Relaxed structures from a DFT study of a vacancy of Se in free-standing monolayer WSe2 (2H) under 2% biaxial tension

They can include metastable forms and reference structures, such as a clean host or a free molecule. Learned potentials proposed many of the starting structures, and made any amorphous part.

A slab (Se71W36, charge -1, net moment 1 μB), relaxed in HSE06:
107
Lattice="20.1177 0 0 -10.0589 17.4225 0 0 0 19" pbc="T T F"
Se -0.025 1.949 7.757
Se 3.344 1.949 7.888
Se 6.7 1.941 7.947
Se 13.406 1.936 7.939
Se 16.74 1.933 7.864
Se 1.68 4.786 7.919
Se 15.079 4.845 7.929
Se -1.687 4.863 7.863
Se -3.356 7.749 7.939
Se 0.007 7.738 7.933
Se -1.672 10.644 7.95
Se -3.347 13.545 7.946
Se -6.713 13.553 7.946
Se -5.014 16.446 7.917
Se -8.397 16.454 7.887
Se -1.669 16.453 7.946
Se 1.682 16.452 7.95
Se 5.038 16.451 7.933
Se 8.43 16.478 7.919
Se 10.055 1.937 7.956
Se 5.026 4.837 7.951
Se 8.377 4.84 7.965
Se 11.728 4.841 7.958
Se 3.353 7.727 7.957
Se 6.703 7.742 7.973
Se 10.054 7.746 7.97
Se 13.406 7.749 7.958
Se -5.032 10.649 7.956
Se 1.684 10.641 7.958
Se 5.036 10.643 7.971
Se 8.382 10.65 7.973
Se 11.732 10.651 7.965
Se 0.008 13.546 7.953
Se 3.362 13.547 7.958
Se 6.72 13.558 7.957
Se 10.059 13.554 7.951
W -1.651 2.891 9.425
W 3.343 0.005 9.523
W 16.794 0.025 9.536
W 0.084 0.142 9.488
W 1.592 2.76 9.489
W -0.007 5.77 9.536
W 10.063 -0.002 9.588
W 13.425 0.002 9.577
W 5.001 2.896 9.573
W 8.374 2.899 9.595
W 11.739 2.901 9.59
W 15.104 2.904 9.553
W -3.345 5.794 9.552
W 3.339 5.774 9.578
W 6.696 5.798 9.602
W 10.056 5.806 9.603
W 13.414 5.806 9.586
W -5.025 8.71 9.59
W -1.672 8.699 9.577
W 1.674 8.695 9.587
W 5.021 8.701 9.606
W 8.38 8.712 9.61
W 11.735 8.714 9.603
W -6.706 11.624 9.594
W -3.35 11.612 9.588
W 0.004 11.61 9.591
W 3.356 11.613 9.6
W 6.71 11.627 9.606
W 10.062 11.627 9.602
W -8.389 14.547 9.573
W -5.03 14.523 9.573
W -1.673 14.517 9.585
W 1.683 14.518 9.591
W 5.042 14.529 9.587
W 8.404 14.547 9.577
W -3.357 17.42 9.573
Se 3.257 1.901 11.184
Se 6.675 1.927 11.217
Se 10.06 1.932 11.228
Se 13.443 1.938 11.211
Se 16.862 1.954 11.152
Se -1.644 4.748 11.152
Se 1.616 4.7 11.154
Se 5.002 4.817 11.226
Se 8.375 4.83 11.238
Se 11.744 4.834 11.23
Se 15.11 4.827 11.202
Se -3.34 7.715 11.211
Se -0.002 7.693 11.201
Se 3.332 7.706 11.229
Se 6.697 7.735 11.243
Se 10.06 7.742 11.243
Se 13.421 7.738 11.23
Se -5.026 10.648 11.228
Se -1.673 10.632 11.222
Se 1.675 10.633 11.229
Se 5.03 10.647 11.24
Se 8.385 10.658 11.243
Se 11.74 10.658 11.238
Se 0.002 13.549 11.226
Se -6.714 13.581 11.217
Se -3.357 13.555 11.218
Se 3.364 13.559 11.229
Se 6.728 13.588 11.229
Se 10.065 13.586 11.226
Se -5.054 16.468 11.193
Se -1.682 16.455 11.218
Se 1.691 16.459 11.222
Se 5.072 16.482 11.201
Se -8.4 16.554 11.184
Se 8.474 16.577 11.154

A slab (Se71W36, charge -2), relaxed in HSE06:
107
Lattice="20.1177 0 0 -10.0589 17.4225 0 0 0 19" pbc="T T F"
Se -0.034 1.955 7.741
Se 3.364 1.933 7.894
Se 13.395 1.94 7.944
Se 16.717 1.947 7.857
Se -1.711 4.873 7.856
Se 15.06 4.856 7.93
Se 0.002 7.738 7.932
Se -3.366 7.755 7.943
Se -8.374 16.445 7.894
Se -4.996 16.435 7.921
Se 5.036 16.456 7.934
Se 6.703 1.939 7.959
Se 10.053 1.939 7.968
Se 1.665 4.752 7.951
Se 5.014 4.832 7.97
Se 8.368 4.842 7.981
Se 11.716 4.846 7.97
Se 3.345 7.722 7.969
Se 6.694 7.743 7.992
Se 10.044 7.752 7.989
Se 13.396 7.757 7.971
Se -1.672 10.644 7.957
Se 1.684 10.64 7.97
Se 5.033 10.646 7.987
Se -5.036 10.651 7.968
Se 8.377 10.658 7.993
Se 11.725 10.659 7.983
Se -3.341 13.54 7.955
Se 0.011 13.544 7.962
Se 3.364 13.549 7.971
Se -6.711 13.553 7.961
Se 6.721 13.57 7.971
Se 10.057 13.568 7.972
Se -1.661 16.449 7.955
Se 1.682 16.452 7.958
Se 8.454 16.509 7.955
W -1.668 2.897 9.393
W 16.767 0.058 9.536
W 0.183 0.186 9.511
W 1.605 2.656 9.51
W -0.048 5.776 9.534
W -6.685 17.41 9.533
W 13.424 0.003 9.583
W 5.004 2.885 9.586
W 8.373 2.898 9.608
W 11.734 2.903 9.6
W 15.091 2.913 9.552
W 3.326 5.772 9.588
W 6.686 5.797 9.619
W 10.047 5.809 9.618
W 13.402 5.813 9.595
W 16.757 5.8 9.551
W -5.03 8.712 9.6
W -1.673 8.699 9.582
W 1.667 8.691 9.597
W 5.01 8.703 9.621
W 8.371 8.718 9.628
W 11.728 8.721 9.619
W -6.706 11.626 9.609
W -3.347 11.61 9.598
W 0.003 11.609 9.6
W 3.353 11.615 9.613
W 6.704 11.637 9.623
W 10.058 11.638 9.621
W -5.019 14.518 9.584
W -1.668 14.513 9.594
W 1.683 14.519 9.6
W 5.042 14.537 9.598
W -8.379 14.55 9.589
W 8.4 14.56 9.591
W -3.347 17.414 9.583
W 0.007 17.42 9.597
Se -1.661 4.73 11.149
Se 1.587 4.661 11.136
Se 8.494 16.623 11.137
Se 3.28 1.871 11.218
Se 6.679 1.921 11.229
Se 10.06 1.931 11.238
Se 13.442 1.94 11.218
Se 16.866 1.977 11.151
Se 4.985 4.811 11.237
Se 11.737 4.836 11.241
Se 15.1 4.833 11.204
Se -3.341 7.714 11.217
Se -0.013 7.685 11.207
Se 3.318 7.7 11.242
Se 13.416 7.743 11.241
Se -5.024 10.648 11.239
Se -1.673 10.627 11.23
Se 1.671 10.63 11.238
Se 0.005 13.547 11.235
Se -6.706 13.581 11.23
Se -3.349 13.55 11.229
Se 3.365 13.564 11.239
Se 6.725 13.603 11.244
Se 10.061 13.603 11.24
Se -5.034 16.457 11.206
Se -1.674 16.451 11.228
Se 1.695 16.461 11.23
Se 5.073 16.495 11.209
Se -8.362 16.55 11.22
Se 8.367 4.83 11.252
Se 6.686 7.736 11.257
Se 10.053 7.746 11.258
Se 5.024 10.65 11.254
Se 8.379 10.667 11.259
Se 11.736 10.665 11.253

A slab (Se71W36), relaxed in rev-vdW-DF2:
107
Lattice="20.2228 0 0 -10.1114 17.5135 0 0 0 19" pbc="T T F"
Se 0.003 1.945 7.73
Se 3.348 1.97 7.886
Se 6.734 1.953 7.936
Se 10.112 1.951 7.947
Se 13.49 1.953 7.935
Se 16.877 1.971 7.884
Se -1.696 4.832 7.884
Se 1.693 4.829 7.886
Se 5.057 4.864 7.933
Se 15.165 4.866 7.932
Se -3.373 7.774 7.935
Se 0 7.776 7.917
Se 3.372 7.772 7.935
Se -5.06 10.7 7.947
Se -1.687 10.699 7.937
Se 1.689 10.698 7.937
Se 5.061 10.7 7.947
Se -6.75 13.624 7.936
Se -3.374 13.621 7.938
Se 0.001 13.621 7.938
Se 3.376 13.621 7.937
Se 6.752 13.625 7.935
Se 10.112 13.62 7.933
Se -8.458 16.548 7.886
Se -5.061 16.543 7.918
Se -1.686 16.544 7.938
Se 1.688 16.544 7.937
Se 5.063 16.544 7.917
Se 8.462 16.55 7.886
Se 8.426 4.866 7.952
Se 11.797 4.866 7.952
Se 6.742 7.782 7.952
Se 10.111 7.784 7.956
Se 13.48 7.783 7.952
Se 8.427 10.702 7.952
Se 11.796 10.702 7.952
W 3.332 0.022 9.54
W 16.893 0.024 9.538
W 0.002 0.135 9.489
W 1.57 2.849 9.49
W -1.567 2.852 9.487
W -0.001 5.791 9.538
W 6.728 0.005 9.586
W 10.113 0.001 9.597
W 13.498 0.005 9.586
W 5.026 2.919 9.58
W 8.418 2.917 9.604
W 11.807 2.917 9.603
W 15.198 2.919 9.578
W -3.356 5.812 9.578
W 3.355 5.81 9.579
W 6.733 5.833 9.604
W 10.111 5.837 9.612
W 13.489 5.833 9.604
W -5.049 8.75 9.603
W -1.682 8.741 9.586
W 1.683 8.74 9.585
W 5.049 8.749 9.603
W 8.425 8.757 9.612
W 11.797 8.757 9.612
W -6.743 11.684 9.604
W -3.371 11.674 9.597
W 0.001 11.671 9.593
W 3.373 11.674 9.597
W 6.744 11.685 9.603
W 10.111 11.685 9.604
W -8.441 14.62 9.579
W -5.067 14.604 9.587
W -1.687 14.596 9.593
W 1.69 14.596 9.593
W 5.069 14.605 9.586
W 8.443 14.621 9.579
Se 3.255 1.948 11.192
Se 6.708 1.944 11.247
Se 13.517 1.945 11.246
Se 16.971 1.949 11.19
Se -1.629 4.762 11.19
Se 1.627 4.761 11.191
Se 5.031 4.85 11.249
Se 15.192 4.851 11.248
Se 0 7.732 11.223
Se -3.352 7.755 11.246
Se 3.352 7.754 11.246
Se -1.682 10.689 11.247
Se 1.684 10.689 11.247
Se -3.379 13.629 11.247
Se 0.002 13.621 11.248
Se 3.382 13.63 11.247
Se 10.112 13.65 11.249
Se -6.756 13.651 11.247
Se 6.758 13.652 11.246
Se -1.696 16.544 11.247
Se 1.699 16.545 11.247
Se -8.486 16.64 11.192
Se -5.098 16.565 11.224
Se 5.102 16.566 11.223
Se 8.488 16.642 11.191
Se 10.113 1.944 11.257
Se 8.418 4.859 11.264
Se 11.805 4.859 11.264
Se 6.732 7.779 11.264
Se 10.111 7.784 11.27
Se 13.49 7.78 11.264
Se -5.054 10.703 11.258
Se 5.054 10.703 11.257
Se 8.425 10.712 11.264
Se 11.797 10.712 11.264

A slab (Se71W36, charge -1, net moment 1 μB), relaxed in rev-vdW-DF2:
107
Lattice="20.2228 0 0 -10.1114 17.5135 0 0 0 19" pbc="T T F"
Se -0.024 1.959 7.73
Se 10.108 1.949 7.946
Se 13.476 1.949 7.928
Se 3.361 1.958 7.879
Se 6.735 1.95 7.935
Se 16.835 1.955 7.855
Se 1.685 4.808 7.908
Se -1.702 4.876 7.854
Se 5.049 4.862 7.94
Se 11.788 4.868 7.948
Se 15.156 4.872 7.918
Se -3.375 7.787 7.928
Se 0.004 7.776 7.919
Se 3.368 7.768 7.943
Se 13.475 7.79 7.948
Se -5.059 10.705 7.945
Se -1.682 10.7 7.937
Se 1.691 10.697 7.945
Se -6.747 13.625 7.934
Se -3.366 13.616 7.935
Se 0.007 13.618 7.94
Se 3.378 13.619 7.945
Se 6.753 13.632 7.943
Se 10.111 13.63 7.939
Se -8.439 16.543 7.877
Se -5.042 16.533 7.906
Se -1.678 16.539 7.935
Se 1.69 16.54 7.938
Se 5.064 16.541 7.919
Se 8.475 16.569 7.908
Se 8.419 4.866 7.955
Se 6.735 7.783 7.962
Se 10.105 7.788 7.96
Se 5.06 10.7 7.959
Se 8.424 10.708 7.962
Se 11.792 10.709 7.954
W -1.643 2.896 9.437
W 3.361 0.006 9.533
W 16.88 0.036 9.539
W 0.087 0.157 9.497
W 1.59 2.764 9.499
W -0.017 5.796 9.539
W 10.115 -0.001 9.596
W 13.495 0.003 9.584
W 5.027 2.908 9.58
W 8.416 2.914 9.603
W 11.801 2.917 9.599
W 15.184 2.92 9.561
W -3.363 5.823 9.561
W 3.35 5.806 9.583
W 6.728 5.829 9.61
W 10.106 5.837 9.612
W 13.483 5.837 9.595
W -1.681 8.744 9.584
W 1.68 8.741 9.593
W 5.043 8.748 9.613
W -5.051 8.755 9.598
W 8.421 8.76 9.618
W 11.795 8.762 9.612
W -6.741 11.687 9.603
W -3.367 11.674 9.596
W 0.002 11.671 9.597
W 3.371 11.675 9.606
W 6.742 11.692 9.613
W 10.113 11.692 9.609
W -8.431 14.626 9.579
W -5.056 14.6 9.582
W -1.682 14.593 9.592
W 1.691 14.595 9.597
W 5.067 14.607 9.593
W 8.444 14.628 9.583
W -3.375 17.512 9.582
Se 3.273 1.913 11.211
Se 6.71 1.938 11.245
Se 13.514 1.948 11.239
Se 16.956 1.967 11.179
Se 1.618 4.721 11.176
Se -1.651 4.765 11.179
Se 15.188 4.853 11.23
Se -0.005 7.729 11.225
Se -3.356 7.755 11.239
Se -1.682 10.687 11.248
Se -3.374 13.626 11.245
Se -6.749 13.653 11.244
Se 10.115 13.662 11.25
Se -1.691 16.542 11.245
Se 1.7 16.546 11.248
Se -8.446 16.641 11.21
Se -5.08 16.555 11.221
Se 5.101 16.572 11.225
Se 8.518 16.671 11.176
Se 10.112 1.942 11.255
Se 5.023 4.841 11.25
Se 8.416 4.856 11.265
Se 11.804 4.86 11.258
Se 3.345 7.747 11.255
Se 6.729 7.777 11.269
Se 10.11 7.785 11.27
Se 13.49 7.781 11.258
Se -5.052 10.704 11.254
Se 1.682 10.688 11.254
Se 5.054 10.704 11.265
Se 8.426 10.718 11.268
Se 11.799 10.717 11.264
Se 0.002 13.62 11.251
Se 3.381 13.632 11.254
Se 6.76 13.663 11.254

A slab (Se71W36, charge -2, net moment 2 μB), relaxed in rev-vdW-DF2:
107
Lattice="20.2228 0 0 -10.1114 17.5135 0 0 0 19" pbc="T T F"
Se -0.023 1.965 7.733
Se 16.829 1.953 7.848
Se 10.108 1.949 7.945
Se 13.477 1.949 7.928
Se 3.373 1.951 7.868
Se 6.735 1.95 7.936
Se 1.686 4.818 7.899
Se -1.702 4.874 7.855
Se 5.049 4.862 7.94
Se 11.79 4.868 7.949
Se 15.158 4.871 7.92
Se -3.375 7.785 7.931
Se 0.003 7.775 7.918
Se 3.368 7.769 7.943
Se -5.061 10.705 7.949
Se -1.683 10.698 7.939
Se 1.691 10.698 7.944
Se -6.749 13.627 7.939
Se -3.366 13.615 7.936
Se 0.005 13.617 7.94
Se 3.376 13.618 7.943
Se 6.753 13.633 7.944
Se 10.111 13.632 7.944
Se -8.437 16.544 7.877
Se -5.044 16.533 7.91
Se -1.678 16.538 7.934
Se 1.689 16.539 7.936
Se 5.062 16.539 7.916
Se 8.47 16.568 7.902
Se 8.419 4.868 7.955
Se 6.736 7.785 7.961
Se 10.105 7.789 7.962
Se 13.476 7.789 7.951
Se 5.06 10.701 7.959
Se 8.424 10.708 7.962
Se 11.791 10.708 7.958
W -1.659 2.889 9.435
W 3.357 0.012 9.532
W 16.876 0.038 9.534
W 0.076 0.152 9.489
W 1.614 2.777 9.48
W -0.018 5.795 9.536
W 13.496 0.001 9.579
W 5.022 2.907 9.577
W 8.417 2.915 9.6
W 11.801 2.917 9.596
W 15.187 2.919 9.561
W -3.361 5.82 9.562
W 3.349 5.807 9.579
W 6.726 5.831 9.606
W 10.108 5.837 9.61
W 13.486 5.835 9.594
W -1.679 8.742 9.583
W 1.678 8.742 9.59
W 5.044 8.749 9.61
W -5.052 8.754 9.599
W 8.421 8.76 9.617
W 11.795 8.76 9.612
W -6.742 11.686 9.603
W -3.367 11.673 9.595
W 0.002 11.67 9.594
W 3.37 11.675 9.603
W 6.743 11.69 9.611
W 10.109 11.693 9.609
W -8.432 14.634 9.581
W -5.054 14.6 9.581
W -1.684 14.593 9.59
W 1.691 14.595 9.593
W 5.064 14.607 9.588
W 8.441 14.633 9.581
W -3.374 17.509 9.579
W 0.003 17.511 9.593
Se 3.274 1.919 11.207
Se 6.71 1.938 11.238
Se 10.112 1.942 11.249
Se 13.513 1.946 11.232
Se 16.952 1.961 11.181
Se 1.62 4.719 11.166
Se -1.65 4.759 11.175
Se 5.021 4.842 11.243
Se 15.189 4.852 11.228
Se -0.004 7.727 11.22
Se 3.345 7.747 11.248
Se -3.354 7.754 11.235
Se -1.682 10.686 11.244
Se 1.682 10.688 11.249
Se -3.373 13.626 11.242
Se 0.002 13.621 11.245
Se 3.38 13.632 11.248
Se -6.75 13.655 11.241
Se 6.758 13.664 11.248
Se 10.113 13.666 11.245
Se -1.69 16.542 11.241
Se 1.701 16.546 11.241
Se -8.455 16.647 11.206
Se -5.083 16.558 11.215
Se 5.1 16.571 11.218
Se 8.514 16.676 11.17
Se 8.414 4.857 11.259
Se 11.805 4.86 11.254
Se 6.728 7.777 11.265
Se 10.11 7.784 11.267
Se 13.49 7.778 11.255
Se -5.053 10.704 11.252
Se 5.052 10.705 11.26
Se 8.425 10.717 11.266
Se 11.797 10.716 11.261
